Relaxed structures from a DFT study of the reaction N (adatom) + Si (top layer) → N (top layer) + Si (adatom) (incorporation of an adatom) on clean Si(001)-2×1, strained by +1.5% in its plane

They can include metastable forms and reference structures, such as a clean host or a free molecule. Learned potentials proposed many of the starting structures, and made any amorphous part.

A slab (H32NSi112, net moment 1 μB), relaxed in r2SCAN+rVV10 with the first 64 atoms held:
145
Lattice="15.6054 0 0 0 15.6054 0 0 0 22.5" pbc="T T F"
H 1.951 0.807 6
H 5.852 0.807 6
H 9.753 0.807 6
H 13.655 0.807 6
H 1.951 3.094 6
H 5.852 3.094 6
H 9.753 3.094 6
H 13.655 3.094 6
H 1.951 4.708 6
H 5.852 4.708 6
H 9.753 4.708 6
H 13.655 4.708 6
H 1.951 6.996 6
H 5.852 6.996 6
H 9.753 6.996 6
H 13.655 6.996 6
H 1.951 8.61 6
H 5.852 8.61 6
H 9.753 8.61 6
H 13.655 8.61 6
H 1.951 10.897 6
H 5.852 10.897 6
H 9.753 10.897 6
H 13.655 10.897 6
H 1.951 12.511 6
H 5.852 12.511 6
H 9.753 12.511 6
H 13.655 12.511 6
H 1.951 14.798 6
H 5.852 14.798 6
H 9.753 14.798 6
H 13.655 14.798 6
Si 1.951 1.951 6.955
Si 5.852 1.951 6.955
Si 9.753 1.951 6.955
Si 13.655 1.951 6.955
Si 1.951 5.852 6.955
Si 5.852 5.852 6.955
Si 9.753 5.852 6.955
Si 13.655 5.852 6.955
Si 1.951 9.753 6.955
Si 5.852 9.753 6.955
Si 9.753 9.753 6.955
Si 13.655 9.753 6.955
Si 1.951 13.655 6.955
Si 5.852 13.655 6.955
Si 9.753 13.655 6.955
Si 13.655 13.655 6.955
Si 0 1.951 8.3
Si 3.901 1.951 8.3
Si 7.803 1.951 8.3
Si 11.704 1.951 8.3
Si 0 5.852 8.3
Si 3.901 5.852 8.3
Si 7.803 5.852 8.3
Si 11.704 5.852 8.3
Si 0 9.753 8.3
Si 3.901 9.753 8.3
Si 7.803 9.753 8.3
Si 11.704 9.753 8.3
Si 0 13.655 8.3
Si 3.901 13.655 8.3
Si 7.803 13.655 8.3
Si 11.704 13.655 8.3
Si 3.917 0 9.647
Si 7.749 0 9.647
Si 11.717 0 9.647
Si 15.543 0 9.639
Si 3.951 3.895 9.627
Si 15.592 3.896 9.634
Si 3.914 7.803 9.636
Si 7.755 7.803 9.646
Si 11.727 7.803 9.641
Si 15.552 7.803 9.63
Si 3.951 11.71 9.627
Si 15.592 11.709 9.634
Si 7.792 3.907 9.653
Si 11.749 3.908 9.653
Si 7.792 11.698 9.653
Si 11.749 11.697 9.652
Si 1.917 -0.001 10.883
Si 9.727 0 10.901
Si 1.979 3.893 10.877
Si 9.774 3.925 10.935
Si 1.922 7.802 10.878
Si 9.74 7.803 10.9
Si 1.978 11.711 10.877
Si 9.774 11.681 10.934
Si 5.827 0.001 11.091
Si 13.628 0.001 11.088
Si 5.861 3.877 11.06
Si 13.688 3.884 11.068
Si 5.825 7.803 11.072
Si 13.641 7.803 11.071
Si 5.861 11.729 11.059
Si 13.688 11.723 11.068
Si 1.95 1.948 12.19
Si 9.757 1.952 12.216
Si 1.947 5.847 12.174
Si 1.947 9.757 12.173
Si 1.95 13.655 12.191
Si 9.757 13.653 12.216
Si 9.779 5.896 12.253
Si 9.779 9.71 12.253
Si 5.788 5.827 12.426
Si 13.69 5.835 12.436
Si 5.787 9.779 12.426
Si 13.69 9.772 12.436
Si 13.656 1.947 12.486
Si 5.849 1.95 12.488
Si 5.849 13.655 12.488
Si 13.655 13.66 12.486
Si 0.115 1.847 13.713
Si 7.913 1.837 13.721
Si 11.597 2.039 13.725
Si 3.783 2.051 13.714
Si 3.763 5.737 13.707
Si 11.675 5.721 13.711
Si 7.812 5.785 13.676
Si 0.122 5.943 13.696
Si 0.123 9.664 13.693
Si 7.811 9.821 13.676
Si 3.762 9.869 13.707
Si 11.675 9.885 13.711
Si 3.783 13.555 13.714
Si 11.596 13.565 13.726
Si 0.114 13.762 13.715
Si 7.913 13.768 13.72
Si 2.905 0.001 14.439
Si 0.996 3.894 14.436
Si 2.902 7.803 14.416
Si 0.996 11.714 14.434
Si 10.725 0 14.453
Si 8.831 3.843 14.458
Si 8.834 11.763 14.455
Si 8.398 7.803 14.707
Si 11.19 7.803 14.659
Si 0.676 0.001 15.129
Si 8.489 0 15.129
Si 3.225 3.896 15.135
Si 11.063 3.9 15.138
Si 0.674 7.804 15.096
Si 3.224 11.711 15.136
Si 11.063 11.706 15.141
N 9.8 7.804 15.551

A slab (H32NSi112, net moment 1 μB), relaxed in r2SCAN+rVV10 with the first 64 atoms held:
145
Lattice="15.6054 0 0 0 15.6054 0 0 0 22.5" pbc="T T F"
H 1.951 0.807 6
H 5.852 0.807 6
H 9.753 0.807 6
H 13.655 0.807 6
H 1.951 3.094 6
H 5.852 3.094 6
H 9.753 3.094 6
H 13.655 3.094 6
H 1.951 4.708 6
H 5.852 4.708 6
H 9.753 4.708 6
H 13.655 4.708 6
H 1.951 6.996 6
H 5.852 6.996 6
H 9.753 6.996 6
H 13.655 6.996 6
H 1.951 8.61 6
H 5.852 8.61 6
H 9.753 8.61 6
H 13.655 8.61 6
H 1.951 10.897 6
H 5.852 10.897 6
H 9.753 10.897 6
H 13.655 10.897 6
H 1.951 12.511 6
H 5.852 12.511 6
H 9.753 12.511 6
H 13.655 12.511 6
H 1.951 14.798 6
H 5.852 14.798 6
H 9.753 14.798 6
H 13.655 14.798 6
Si 1.951 1.951 6.955
Si 5.852 1.951 6.955
Si 9.753 1.951 6.955
Si 13.655 1.951 6.955
Si 1.951 5.852 6.955
Si 5.852 5.852 6.955
Si 9.753 5.852 6.955
Si 13.655 5.852 6.955
Si 1.951 9.753 6.955
Si 5.852 9.753 6.955
Si 9.753 9.753 6.955
Si 13.655 9.753 6.955
Si 1.951 13.655 6.955
Si 5.852 13.655 6.955
Si 9.753 13.655 6.955
Si 13.655 13.655 6.955
Si 0 1.951 8.3
Si 3.901 1.951 8.3
Si 7.803 1.951 8.3
Si 11.704 1.951 8.3
Si 0 5.852 8.3
Si 3.901 5.852 8.3
Si 7.803 5.852 8.3
Si 11.704 5.852 8.3
Si 0 9.753 8.3
Si 3.901 9.753 8.3
Si 7.803 9.753 8.3
Si 11.704 9.753 8.3
Si 0 13.655 8.3
Si 3.901 13.655 8.3
Si 7.803 13.655 8.3
Si 11.704 13.655 8.3
Si 3.914 0.005 9.634
Si 15.556 0.006 9.626
Si 3.964 3.901 9.639
Si 7.789 3.901 9.648
Si 11.757 3.901 9.647
Si 15.59 3.901 9.647
Si 3.914 7.798 9.634
Si 15.556 7.797 9.626
Si 3.954 11.704 9.63
Si 7.779 11.704 9.641
Si 11.751 11.704 9.646
Si 15.593 11.704 9.636
Si 7.758 7.81 9.653
Si 11.715 7.809 9.652
Si 7.758 15.598 9.653
Si 11.715 15.6 9.653
Si 1.922 0.008 10.877
Si 1.985 3.902 10.883
Si 9.779 3.901 10.902
Si 1.923 7.796 10.877
Si 9.733 7.826 10.934
Si 1.98 11.705 10.878
Si 9.766 11.703 10.9
Si 9.733 15.582 10.935
Si 5.818 0.018 11.069
Si 13.646 0.025 11.059
Si 5.878 3.901 11.089
Si 13.68 3.901 11.091
Si 5.818 7.784 11.069
Si 13.647 7.778 11.059
Si 5.865 11.704 11.071
Si 13.682 11.704 11.071
Si 9.752 1.949 12.218
Si 1.951 1.953 12.19
Si 1.951 5.852 12.191
Si 9.752 5.853 12.217
Si 1.955 9.75 12.173
Si 1.955 13.66 12.174
Si 9.729 9.796 12.253
Si 9.729 13.611 12.252
Si 5.816 9.735 12.436
Si 13.721 9.728 12.426
Si 5.816 13.671 12.437
Si 13.72 13.68 12.426
Si 5.85 1.954 12.487
Si 13.658 1.95 12.488
Si 5.851 5.847 12.487
Si 13.658 5.852 12.487
Si 0.118 1.849 13.714
Si 7.911 1.862 13.724
Si 3.785 2.056 13.715
Si 11.595 2.064 13.722
Si 3.787 5.744 13.716
Si 11.595 5.738 13.721
Si 7.912 5.942 13.724
Si 0.118 5.953 13.714
Si 0.14 9.637 13.707
Si 7.832 9.622 13.71
Si 11.697 9.687 13.675
Si 3.778 9.844 13.694
Si 3.778 13.562 13.697
Si 11.695 13.722 13.675
Si 0.139 13.77 13.707
Si 7.832 13.786 13.71
Si 2.901 0.008 14.433
Si 0.995 3.901 14.438
Si 8.785 3.901 14.45
Si 2.904 7.793 14.434
Si 1.001 11.703 14.416
Si 10.679 0.059 14.459
Si 10.678 7.745 14.456
Si 8.319 11.704 14.656
Si 11.113 11.704 14.708
Si 0.674 0.005 15.138
Si 8.446 0.001 15.134
Si 3.222 3.9 15.133
Si 11.021 3.902 15.132
Si 0.676 7.796 15.138
Si 8.446 7.801 15.137
Si 3.229 11.703 15.101
N 9.708 11.703 15.547

A slab (H32NSi112, net moment 1 μB), relaxed in r2SCAN+rVV10 with the first 64 atoms held:
145
Lattice="15.6054 0 0 0 15.6054 0 0 0 22.5" pbc="T T F"
H 1.951 0.807 6
H 5.852 0.807 6
H 9.753 0.807 6
H 13.655 0.807 6
H 1.951 3.094 6
H 5.852 3.094 6
H 9.753 3.094 6
H 13.655 3.094 6
H 1.951 4.708 6
H 5.852 4.708 6
H 9.753 4.708 6
H 13.655 4.708 6
H 1.951 6.996 6
H 5.852 6.996 6
H 9.753 6.996 6
H 13.655 6.996 6
H 1.951 8.61 6
H 5.852 8.61 6
H 9.753 8.61 6
H 13.655 8.61 6
H 1.951 10.897 6
H 5.852 10.897 6
H 9.753 10.897 6
H 13.655 10.897 6
H 1.951 12.511 6
H 5.852 12.511 6
H 9.753 12.511 6
H 13.655 12.511 6
H 1.951 14.798 6
H 5.852 14.798 6
H 9.753 14.798 6
H 13.655 14.798 6
Si 1.951 1.951 6.955
Si 5.852 1.951 6.955
Si 9.753 1.951 6.955
Si 13.655 1.951 6.955
Si 1.951 5.852 6.955
Si 5.852 5.852 6.955
Si 9.753 5.852 6.955
Si 13.655 5.852 6.955
Si 1.951 9.753 6.955
Si 5.852 9.753 6.955
Si 9.753 9.753 6.955
Si 13.655 9.753 6.955
Si 1.951 13.655 6.955
Si 5.852 13.655 6.955
Si 9.753 13.655 6.955
Si 13.655 13.655 6.955
Si 0 1.951 8.3
Si 3.901 1.951 8.3
Si 7.803 1.951 8.3
Si 11.704 1.951 8.3
Si 0 5.852 8.3
Si 3.901 5.852 8.3
Si 7.803 5.852 8.3
Si 11.704 5.852 8.3
Si 0 9.753 8.3
Si 3.901 9.753 8.3
Si 7.803 9.753 8.3
Si 11.704 9.753 8.3
Si 0 13.655 8.3
Si 3.901 13.655 8.3
Si 7.803 13.655 8.3
Si 11.704 13.655 8.3
Si 3.966 0.003 9.649
Si 15.578 -0.001 9.646
Si 3.906 3.893 9.625
Si 7.768 3.903 9.646
Si 11.741 3.893 9.625
Si 15.553 3.899 9.629
Si 3.944 7.811 9.613
Si 7.793 7.803 9.635
Si 11.784 7.811 9.618
Si 15.595 7.807 9.636
Si 15.541 11.701 9.639
Si 7.783 0.008 9.656
Si 11.718 0.011 9.673
Si 3.93 11.697 9.659
Si 7.755 11.698 9.658
Si 11.696 11.696 9.664
Si 9.811 7.833 10.845
Si 1.92 3.898 10.878
Si 9.771 3.908 10.879
Si 1.982 7.807 10.876
Si 1.917 11.7 10.879
Si 1.977 15.601 10.877
Si 9.734 0.047 10.968
Si 5.811 3.881 11.045
Si 5.847 7.826 11.03
Si 9.711 11.673 10.952
Si 5.885 0.003 11.112
Si 13.646 3.901 11.067
Si 13.694 7.814 11.07
Si 5.846 11.678 11.12
Si 13.623 11.692 11.085
Si 13.662 15.602 11.091
Si 9.897 5.887 12.097
Si 1.948 1.946 12.183
Si 1.949 5.853 12.177
Si 1.95 9.751 12.191
Si 1.945 13.651 12.186
Si 9.707 13.659 12.226
Si 9.719 2.028 12.291
Si 9.739 9.7 12.259
Si 5.721 5.862 12.353
Si 13.688 5.858 12.442
Si 5.842 1.98 12.507
Si 13.673 1.958 12.473
Si 5.871 9.699 12.52
Si 13.645 9.746 12.49
Si 5.85 13.643 12.505
Si 13.655 13.642 12.479
Si 7.873 5.812 13.266
Si 3.772 1.845 13.715
Si 11.628 1.98 13.725
Si 0.122 2.056 13.713
Si 0.121 5.755 13.699
Si 3.759 5.962 13.724
Si 11.661 5.974 13.673
Si 3.785 9.634 13.719
Si 0.109 9.853 13.713
Si 0.112 13.545 13.716
Si 3.776 13.749 13.713
Si 11.58 13.659 13.692
Si 7.866 2.14 13.828
Si 7.933 9.555 13.802
Si 11.601 9.577 13.75
Si 7.899 13.536 13.756
Si 2.893 3.898 14.437
Si 0.996 7.806 14.439
Si 10.701 11.612 14.448
Si 2.905 11.691 14.44
Si 0.991 15.601 14.438
Si 8.595 0.028 14.65
Si 8.784 4.229 14.746
Si 10.876 0.019 14.773
Si 11.122 3.995 14.798
Si 8.946 7.464 14.762
Si 8.49 11.576 15.004
Si 0.668 3.91 15.122
N 8.205 5.889 15.068
Si 0.676 11.696 15.128
Si 3.219 15.598 15.128
Si 11.256 7.73 15.225
Si 3.222 7.804 15.151

A slab (H32NSi112, net moment 1 μB), relaxed in r2SCAN+rVV10 with the first 64 atoms held:
145
Lattice="15.6054 0 0 0 15.6054 0 0 0 22.5" pbc="T T F"
H 1.951 0.807 6
H 5.852 0.807 6
H 9.753 0.807 6
H 13.655 0.807 6
H 1.951 3.094 6
H 5.852 3.094 6
H 9.753 3.094 6
H 13.655 3.094 6
H 1.951 4.708 6
H 5.852 4.708 6
H 9.753 4.708 6
H 13.655 4.708 6
H 1.951 6.996 6
H 5.852 6.996 6
H 9.753 6.996 6
H 13.655 6.996 6
H 1.951 8.61 6
H 5.852 8.61 6
H 9.753 8.61 6
H 13.655 8.61 6
H 1.951 10.897 6
H 5.852 10.897 6
H 9.753 10.897 6
H 13.655 10.897 6
H 1.951 12.511 6
H 5.852 12.511 6
H 9.753 12.511 6
H 13.655 12.511 6
H 1.951 14.798 6
H 5.852 14.798 6
H 9.753 14.798 6
H 13.655 14.798 6
Si 1.951 1.951 6.955
Si 5.852 1.951 6.955
Si 9.753 1.951 6.955
Si 13.655 1.951 6.955
Si 1.951 5.852 6.955
Si 5.852 5.852 6.955
Si 9.753 5.852 6.955
Si 13.655 5.852 6.955
Si 1.951 9.753 6.955
Si 5.852 9.753 6.955
Si 9.753 9.753 6.955
Si 13.655 9.753 6.955
Si 1.951 13.655 6.955
Si 5.852 13.655 6.955
Si 9.753 13.655 6.955
Si 13.655 13.655 6.955
Si 0 1.951 8.3
Si 3.901 1.951 8.3
Si 7.803 1.951 8.3
Si 11.704 1.951 8.3
Si 0 5.852 8.3
Si 3.901 5.852 8.3
Si 7.803 5.852 8.3
Si 11.704 5.852 8.3
Si 0 9.753 8.3
Si 3.901 9.753 8.3
Si 7.803 9.753 8.3
Si 11.704 9.753 8.3
Si 0 13.655 8.3
Si 3.901 13.655 8.3
Si 7.803 13.655 8.3
Si 11.704 13.655 8.3
Si 3.962 0.001 9.633
Si 15.538 3.906 9.65
Si 3.948 7.799 9.625
Si 7.755 7.793 9.617
Si 11.74 7.805 9.64
Si 15.6 7.795 9.624
Si 3.921 11.706 9.639
Si 7.739 11.712 9.627
Si 11.716 11.704 9.637
Si 15.566 11.714 9.615
Si 3.931 3.903 9.652
Si 7.781 3.911 9.67
Si 11.717 3.907 9.656
Si 7.815 15.595 9.667
Si 11.754 15.597 9.659
Si 15.578 15.601 9.657
Si 1.983 0.002 10.878
Si 1.922 3.902 10.878
Si 1.979 7.799 10.878
Si 9.728 7.772 10.856
Si 1.925 11.708 10.875
Si 9.711 11.697 10.87
Si 9.76 3.932 10.96
Si 13.695 7.784 11.039
Si 13.661 11.73 11.035
Si 9.804 15.557 10.964
Si 5.879 0.008 11.074
Si 5.848 3.914 11.104
Si 13.616 3.919 11.111
Si 5.849 7.791 11.059
Si 5.827 11.705 11.077
Si 13.665 15.593 11.118
Si 9.61 9.722 12.098
Si 9.795 1.947 12.229
Si 1.957 1.951 12.187
Si 1.95 5.85 12.189
Si 1.952 9.755 12.177
Si 1.954 13.656 12.183
Si 9.751 5.902 12.274
Si 9.798 13.571 12.277
Si 5.815 9.737 12.44
Si 13.783 9.76 12.352
Si 5.855 1.948 12.484
Si 13.659 1.954 12.502
Si 5.866 5.874 12.499
Si 13.641 5.897 12.508
Si 13.654 13.618 12.519
Si 5.827 13.664 12.462
Si 11.632 9.851 13.261
Si 3.789 1.853 13.715
Si 7.928 2.009 13.706
Si 0.125 2.057 13.716
Si 0.114 5.754 13.713
Si 3.79 5.965 13.711
Si 3.779 9.648 13.701
Si 7.841 9.634 13.672
Si 0.14 9.864 13.72
Si 0.13 13.546 13.716
Si 7.87 13.599 13.706
Si 3.781 13.765 13.714
Si 11.613 1.883 13.757
Si 7.916 5.974 13.763
Si 11.595 6.131 13.798
Si 11.617 13.544 13.843
Si 1 0.002 14.441
Si 2.911 3.911 14.438
Si 1.002 7.8 14.438
Si 2.911 11.705 14.432
Si 10.799 3.997 14.481
Si 8.833 15.584 14.469
Si 10.749 11.423 14.741
Si 8.565 3.969 14.841
Si 10.531 8.189 14.764
Si 8.407 11.609 14.799
Si 11.043 15.548 15.041
Si 3.228 0.006 15.131
Si 0.681 3.907 15.128
Si 3.227 7.809 15.127
N 11.301 9.739 15.061
Si 0.686 11.709 15.142
Si 8.237 7.86 15.193

A slab (H32NSi112, net moment 1 μB), relaxed in r2SCAN+rVV10 with the first 64 atoms held:
145
Lattice="15.6054 0 0 0 15.6054 0 0 0 22.5" pbc="T T F"
H 1.951 0.807 6
H 5.852 0.807 6
H 9.753 0.807 6
H 13.655 0.807 6
H 1.951 3.094 6
H 5.852 3.094 6
H 9.753 3.094 6
H 13.655 3.094 6
H 1.951 4.708 6
H 5.852 4.708 6
H 9.753 4.708 6
H 13.655 4.708 6
H 1.951 6.996 6
H 5.852 6.996 6
H 9.753 6.996 6
H 13.655 6.996 6
H 1.951 8.61 6
H 5.852 8.61 6
H 9.753 8.61 6
H 13.655 8.61 6
H 1.951 10.897 6
H 5.852 10.897 6
H 9.753 10.897 6
H 13.655 10.897 6
H 1.951 12.511 6
H 5.852 12.511 6
H 9.753 12.511 6
H 13.655 12.511 6
H 1.951 14.798 6
H 5.852 14.798 6
H 9.753 14.798 6
H 13.655 14.798 6
Si 1.951 1.951 6.955
Si 5.852 1.951 6.955
Si 9.753 1.951 6.955
Si 13.655 1.951 6.955
Si 1.951 5.852 6.955
Si 5.852 5.852 6.955
Si 9.753 5.852 6.955
Si 13.655 5.852 6.955
Si 1.951 9.753 6.955
Si 5.852 9.753 6.955
Si 9.753 9.753 6.955
Si 13.655 9.753 6.955
Si 1.951 13.655 6.955
Si 5.852 13.655 6.955
Si 9.753 13.655 6.955
Si 13.655 13.655 6.955
Si 0 1.951 8.3
Si 3.901 1.951 8.3
Si 7.803 1.951 8.3
Si 11.704 1.951 8.3
Si 0 5.852 8.3
Si 3.901 5.852 8.3
Si 7.803 5.852 8.3
Si 11.704 5.852 8.3
Si 0 9.753 8.3
Si 3.901 9.753 8.3
Si 7.803 9.753 8.3
Si 11.704 9.753 8.3
Si 0 13.655 8.3
Si 3.901 13.655 8.3
Si 7.803 13.655 8.3
Si 11.704 13.655 8.3
Si 3.958 0.003 9.639
Si 7.749 3.905 9.649
Si 11.72 3.901 9.647
Si 3.94 7.799 9.613
Si 7.772 7.8 9.617
Si 11.776 7.805 9.612
Si 15.602 7.795 9.63
Si 7.754 11.704 9.642
Si 11.727 11.707 9.637
Si 15.565 11.713 9.623
Si 3.929 3.911 9.663
Si 15.531 3.909 9.653
Si 3.938 11.695 9.657
Si 7.797 15.598 9.662
Si 11.737 15.6 9.667
Si 15.568 15.603 9.659
Si 9.782 7.795 10.811
Si 1.974 0.002 10.878
Si 1.915 3.906 10.884
Si 9.731 3.871 10.893
Si 1.983 7.8 10.881
Si 1.93 11.704 10.879
Si 9.735 11.718 10.881
Si 5.841 7.792 11.03
Si 13.695 7.798 11.046
Si 13.655 11.735 11.047
Si 9.771 15.563 10.962
Si 5.875 0.008 11.087
Si 5.851 3.932 11.127
Si 13.605 3.927 11.121
Si 5.858 11.675 11.117
Si 13.65 15.599 11.125
Si 9.757 5.859 12.112
Si 9.74 9.737 12.094
Si 9.733 1.941 12.236
Si 1.941 1.952 12.188
Si 1.942 5.854 12.196
Si 1.957 9.752 12.186
Si 1.944 13.656 12.184
Si 9.762 13.596 12.284
Si 13.723 9.767 12.365
Si 5.849 1.963 12.499
Si 13.635 1.964 12.511
Si 5.875 5.929 12.512
Si 13.615 5.912 12.52
Si 5.861 9.667 12.485
Si 13.628 13.629 12.531
Si 5.828 13.654 12.474
Si 11.645 9.712 13.48
Si 8.027 6.135 13.648
Si 7.987 9.399 13.614
Si 3.774 1.857 13.713
Si 0.109 2.06 13.722
Si 7.898 2.113 13.749
Si 0.097 5.765 13.723
Si 3.784 5.98 13.726
Si 11.491 6.018 13.734
Si 3.789 9.631 13.719
Si 0.114 9.857 13.7
Si 0.115 13.546 13.714
Si 7.855 13.523 13.727
Si 3.773 13.762 13.71
Si 11.566 1.886 13.753
Si 11.568 13.575 13.836
N 8.559 7.791 14.237
Si 0.989 0.001 14.44
Si 2.906 3.92 14.438
Si 0.984 7.81 14.447
Si 2.914 11.696 14.429
Si 10.664 3.956 14.461
Si 8.737 15.6 14.481
Si 10.305 7.933 14.671
Si 8.487 11.46 14.777
Si 10.821 11.503 14.842
Si 8.457 4.118 14.973
Si 10.955 15.566 15.01
Si 3.218 0.005 15.126
Si 0.676 3.913 15.128
Si 0.684 11.696 15.12
Si 3.209 7.81 15.155
Si 11.624 9.466 15.856

A slab (H32NSi112, net moment 1 μB), relaxed in r2SCAN+rVV10 with the first 64 atoms held:
145
Lattice="15.6054 0 0 0 15.6054 0 0 0 22.5" pbc="T T F"
H 1.951 0.807 6
H 5.852 0.807 6
H 9.753 0.807 6
H 13.655 0.807 6
H 1.951 3.094 6
H 5.852 3.094 6
H 9.753 3.094 6
H 13.655 3.094 6
H 1.951 4.708 6
H 5.852 4.708 6
H 9.753 4.708 6
H 13.655 4.708 6
H 1.951 6.996 6
H 5.852 6.996 6
H 9.753 6.996 6
H 13.655 6.996 6
H 1.951 8.61 6
H 5.852 8.61 6
H 9.753 8.61 6
H 13.655 8.61 6
H 1.951 10.897 6
H 5.852 10.897 6
H 9.753 10.897 6
H 13.655 10.897 6
H 1.951 12.511 6
H 5.852 12.511 6
H 9.753 12.511 6
H 13.655 12.511 6
H 1.951 14.798 6
H 5.852 14.798 6
H 9.753 14.798 6
H 13.655 14.798 6
Si 1.951 1.951 6.955
Si 5.852 1.951 6.955
Si 9.753 1.951 6.955
Si 13.655 1.951 6.955
Si 1.951 5.852 6.955
Si 5.852 5.852 6.955
Si 9.753 5.852 6.955
Si 13.655 5.852 6.955
Si 1.951 9.753 6.955
Si 5.852 9.753 6.955
Si 9.753 9.753 6.955
Si 13.655 9.753 6.955
Si 1.951 13.655 6.955
Si 5.852 13.655 6.955
Si 9.753 13.655 6.955
Si 13.655 13.655 6.955
Si 0 1.951 8.3
Si 3.901 1.951 8.3
Si 7.803 1.951 8.3
Si 11.704 1.951 8.3
Si 0 5.852 8.3
Si 3.901 5.852 8.3
Si 7.803 5.852 8.3
Si 11.704 5.852 8.3
Si 0 9.753 8.3
Si 3.901 9.753 8.3
Si 7.803 9.753 8.3
Si 11.704 9.753 8.3
Si 0 13.655 8.3
Si 3.901 13.655 8.3
Si 7.803 13.655 8.3
Si 11.704 13.655 8.3
Si 3.925 0.002 9.649
Si 7.779 3.903 9.645
Si 3.903 7.8 9.625
Si 7.746 7.801 9.621
Si 11.749 7.803 9.607
Si 15.566 7.795 9.616
Si 3.97 11.695 9.645
Si 7.778 11.705 9.636
Si 11.752 11.707 9.641
Si 15.599 11.712 9.634
Si 15.535 15.602 9.647
Si 3.965 3.912 9.651
Si 11.747 3.901 9.653
Si 15.567 3.911 9.666
Si 7.774 15.598 9.669
Si 11.708 15.601 9.663
Si 9.755 7.794 10.809
Si 1.917 0.004 10.878
Si 1.976 3.91 10.884
Si 9.761 3.867 10.897
Si 1.919 7.803 10.88
Si 1.987 11.706 10.881
Si 9.759 11.722 10.879
Si 5.808 7.797 11.04
Si 13.661 7.794 11.032
Si 9.744 15.571 10.97
Si 5.84 0.004 11.098
Si 5.888 3.932 11.112
Si 13.641 3.932 11.134
Si 5.888 11.676 11.102
Si 13.689 11.729 11.059
Si 13.616 15.6 11.109
Si 9.772 5.854 12.109
Si 9.741 9.74 12.088
Si 9.739 1.945 12.249
Si 1.942 1.955 12.185
Si 1.944 5.858 12.197
Si 1.956 9.754 12.186
Si 1.942 13.659 12.186
Si 9.752 13.599 12.284
Si 13.721 9.75 12.367
Si 5.841 1.971 12.493
Si 13.645 1.955 12.506
Si 5.873 5.921 12.505
Si 13.611 5.926 12.528
Si 5.863 9.682 12.483
Si 5.827 13.639 12.477
Si 13.637 13.637 12.521
Si 11.642 9.697 13.482
Si 8.021 6.187 13.625
Si 7.991 9.421 13.609
Si 0.114 1.856 13.717
Si 7.891 2.035 13.738
Si 11.581 1.966 13.744
Si 3.772 2.062 13.713
Si 3.79 5.769 13.722
Si 0.1 5.981 13.729
Si 11.479 5.998 13.736
Si 0.112 9.649 13.705
Si 3.792 9.838 13.712
Si 3.771 13.546 13.712
Si 7.858 13.544 13.726
Si 0.114 13.759 13.718
Si 11.583 13.517 13.817
N 8.561 7.813 14.242
Si 2.904 0.001 14.44
Si 0.982 3.921 14.441
Si 0.993 11.7 14.433
Si 2.883 7.805 14.45
Si 8.569 4.108 14.75
Si 10.319 7.932 14.672
Si 8.562 15.58 14.74
Si 10.857 3.977 14.758
Si 8.466 11.477 14.78
Si 10.856 15.564 14.755
Si 10.802 11.482 14.853
Si 0.677 0.004 15.127
Si 3.214 3.913 15.121
Si 0.656 7.819 15.15
Si 3.223 11.692 15.121
Si 11.627 9.47 15.864
